Relaxed surfaces of ZrFe10Si2 (Immm)

Miller indices refer to the conventional cell with roughly a = 4.7 Å, b = 8.2 Å, c = 8.2 Å. A slab's termination, or an adsorbate's site, needn't be the most stable one. Unless it was free, the lattice is the bulk crystal's, which may come from another functional.

A (100) slab with O added as an adsorbate (40 Fe, 1 O, 8 Si and 4 Zr atoms, net moment 87.8 μB), relaxed in RPBE with the first 28 atoms held:
53
Lattice="8.2546 0 0 0 8.3476 0 0 0 24.5422" pbc="T T F"
Fe 2.192 2.284 6.32
Fe 2.192 6.063 6.32
Fe 1.683 0 7.333
Fe 6.614 0 7.391
Si 8.244 1.976 7.441
Si 8.244 6.371 7.441
Fe 4.091 1.181 7.619
Fe 1.215 4.174 7.645
Fe 4.091 7.167 7.619
Zr 4.041 4.174 7.693
Fe 7.044 4.174 7.725
Fe 6.162 2.056 8.527
Fe 6.162 6.291 8.527
Fe 2.061 2.053 8.669
Fe 2.061 6.295 8.669
Fe 5.345 0 9.779
Zr 8.248 0 9.764
Fe 8.251 2.986 9.829
Fe 5.725 4.174 9.84
Fe 8.251 5.362 9.829
Fe 2.902 0 9.869
Si 4.125 2.255 9.892
Fe 2.496 4.174 9.904
Si 4.125 6.092 9.892
Fe 6.192 2.083 10.973
Fe 6.192 6.264 10.973
Fe 2.065 2.09 11.069
Fe 2.065 6.257 11.069
Fe 1.623 0 12.191
Fe 6.635 0 12.154
Fe 4.123 1.19 12.217
Si 8.251 1.908 12.163
Fe 1.207 4.174 12.246
Fe 7.022 4.174 12.165
Si 8.251 6.439 12.163
Fe 4.123 7.157 12.217
Zr 4.112 4.174 12.272
Fe 6.176 2.129 13.377
Fe 6.176 6.219 13.377
Fe 2.028 2.108 13.516
Fe 2.028 6.24 13.516
Fe 2.909 0 14.322
Fe 5.298 0 14.41
Fe 8.213 3.014 14.414
Fe 8.213 5.334 14.414
Zr 8.175 0 14.452
Si 4.109 2.226 14.607
Fe 2.453 4.174 14.641
Si 4.109 6.121 14.607
Fe 5.825 4.174 14.719
Fe 6.295 1.902 15.757
Fe 6.295 6.445 15.757
O 6.82 0 16.038

A (100) slab with O added as an adsorbate (40 Fe, 1 O, 8 Si and 4 Zr atoms, net moment 87.8 μB), relaxed in RPBE with the first 28 atoms held:
53
Lattice="8.2546 0 0 0 8.3476 0 0 0 24.5422" pbc="T T F"
Fe 2.192 2.284 6.32
Fe 2.192 6.063 6.32
Fe 1.683 0 7.333
Fe 6.614 0 7.391
Si 8.244 1.976 7.441
Si 8.244 6.371 7.441
Fe 4.091 1.181 7.619
Fe 1.215 4.174 7.645
Fe 4.091 7.167 7.619
Zr 4.041 4.174 7.693
Fe 7.044 4.174 7.725
Fe 6.162 2.056 8.527
Fe 6.162 6.291 8.527
Fe 2.061 2.053 8.669
Fe 2.061 6.295 8.669
Fe 5.345 0 9.779
Zr 8.248 0 9.764
Fe 8.251 2.986 9.829
Fe 5.725 4.174 9.84
Fe 8.251 5.362 9.829
Fe 2.902 0 9.869
Si 4.125 2.255 9.892
Fe 2.496 4.174 9.904
Si 4.125 6.092 9.892
Fe 6.192 2.083 10.973
Fe 6.192 6.264 10.973
Fe 2.065 2.09 11.069
Fe 2.065 6.257 11.069
Fe 6.633 8.345 12.148
Fe 4.125 1.19 12.203
Si 8.249 1.908 12.161
Fe 7.031 4.176 12.197
Si 8.249 6.423 12.186
Fe 4.129 7.161 12.209
Fe 1.583 8.345 12.209
Fe 1.211 4.166 12.26
Zr 4.118 4.174 12.27
Fe 6.19 2.118 13.375
Fe 6.169 6.224 13.373
Fe 2.02 2.108 13.511
Fe 2.056 6.204 13.477
Fe 2.925 0.003 14.278
Fe 5.326 0.021 14.391
Fe 8.216 3.012 14.408
Fe 0.018 5.385 14.531
Zr 8.161 8.297 14.507
Si 4.105 2.206 14.592
Fe 2.512 4.156 14.631
Si 4.096 6.149 14.632
Fe 5.78 4.167 14.699
Fe 6.295 1.945 15.718
Fe 6.194 6.479 15.758
O 8.037 6.798 15.907

A (100) slab (40 Fe, 8 Si and 4 Zr atoms, net moment 86.8 μB), relaxed in RPBE with the first 28 atoms held:
52
Lattice="8.2546 0 0 0 8.3476 0 0 0 24.5422" pbc="T T F"
Fe 2.192 2.284 6.32
Fe 2.192 6.063 6.32
Fe 1.683 0 7.333
Fe 6.614 0 7.391
Si 8.244 1.976 7.441
Si 8.244 6.371 7.441
Fe 4.091 1.181 7.619
Fe 1.215 4.174 7.645
Fe 4.091 7.167 7.619
Zr 4.041 4.174 7.693
Fe 7.044 4.174 7.725
Fe 6.162 2.056 8.527
Fe 6.162 6.291 8.527
Fe 2.061 2.053 8.669
Fe 2.061 6.295 8.669
Fe 5.345 0 9.779
Zr 8.248 0 9.764
Fe 8.251 2.986 9.829
Fe 5.725 4.174 9.84
Fe 8.251 5.362 9.829
Fe 2.902 0 9.869
Si 4.125 2.255 9.892
Fe 2.496 4.174 9.904
Si 4.125 6.092 9.892
Fe 6.192 2.083 10.973
Fe 6.192 6.264 10.973
Fe 2.065 2.09 11.069
Fe 2.065 6.257 11.069
Fe 6.628 0 12.14
Fe 1.597 0 12.206
Fe 4.124 1.188 12.213
Si 8.252 1.921 12.152
Fe 7.028 4.174 12.171
Si 8.252 6.427 12.152
Fe 4.124 7.16 12.213
Fe 1.218 4.174 12.261
Zr 4.12 4.174 12.278
Fe 6.185 2.121 13.374
Fe 6.185 6.226 13.374
Fe 2.035 2.113 13.515
Fe 2.035 6.235 13.515
Fe 2.919 0 14.323
Fe 5.342 0 14.397
Zr 8.167 0 14.351
Fe 8.217 2.992 14.424
Fe 8.217 5.356 14.424
Si 4.114 2.2 14.602
Si 4.114 6.148 14.602
Fe 2.479 4.174 14.653
Fe 5.811 4.174 14.713
Fe 6.317 1.885 15.723
Fe 6.317 6.463 15.723
